Relaxed structures: WSSe on WTeSe

In the stack, the two sheets are strained by up to about 3% to share a cell.

The stack (S13Se25Te12W25), relaxed in r2SCAN+rVV10:
75
Lattice="11.7611 0 0 -5.8805 10.1854 0 0 0 24.245" pbc="T T F"
Te 1.96 0 6.99
Te 7.841 0 6.99
Te -0.98 1.697 6.99
Te 4.9 1.697 6.99
Te 1.96 3.395 6.991
Te 7.841 3.395 6.991
Te -0.98 5.093 6.991
Te 4.9 5.093 6.99
Te -3.92 6.79 6.99
Te 1.96 6.79 6.991
Te -0.98 8.488 6.99
Te 4.901 8.488 6.99
W -0.001 0 8.858
W 5.881 0.001 8.859
W 2.94 1.699 8.857
W 8.82 1.697 8.857
W -0.001 3.395 8.858
W 5.881 3.395 8.857
W -2.939 5.092 8.859
W 2.94 5.093 8.86
W 0 6.79 8.858
W 5.881 6.789 8.857
W -2.939 8.488 8.857
W 2.939 8.487 8.857
Se 1.959 0.003 10.475
Se 4.9 1.7 10.482
Se 10.777 1.696 10.479
Se 1.958 3.396 10.482
Se 7.841 3.394 10.484
Se -0.98 5.094 10.484
Se 4.903 5.09 10.482
Se -3.916 6.79 10.478
Se 1.961 6.788 10.484
Se -0.978 8.491 10.481
Se 4.901 8.484 10.476
Se 1.959 10.184 10.482
Se 5.287 0.428 14.021
Se 8.454 1.216 14.02
Se -0.138 2 14.025
Se 3.026 2.781 14.022
Se 6.189 3.565 14.019
Se -2.404 4.349 14.02
Se 0.763 5.132 14.019
Se 3.926 5.918 14.022
Se 7.091 6.699 14.026
Se -1.501 7.479 14.023
Se 1.666 8.267 14.021
Se 4.833 9.053 14.028
Se -3.76 9.83 14.029
W 0.31 0.171 15.717
W 3.478 0.953 15.716
W 6.643 1.737 15.714
W 9.81 2.521 15.714
W 1.216 3.305 15.715
W 4.381 4.088 15.714
W 7.547 4.87 15.714
W -1.047 5.654 15.714
W 2.119 6.438 15.715
W 5.284 7.222 15.716
W -3.309 8.003 15.717
W -0.142 8.788 15.715
W 3.023 9.573 15.715
S 5.287 0.431 17.237
S 8.452 1.214 17.237
S -0.143 1.998 17.237
S 3.025 2.782 17.236
S 6.19 3.565 17.236
S -2.404 4.349 17.235
S 0.763 5.133 17.237
S 3.928 5.916 17.237
S 7.094 6.699 17.237
S -1.5 7.482 17.237
S 1.667 8.267 17.238
S 4.833 9.049 17.238
S -3.761 9.833 17.237
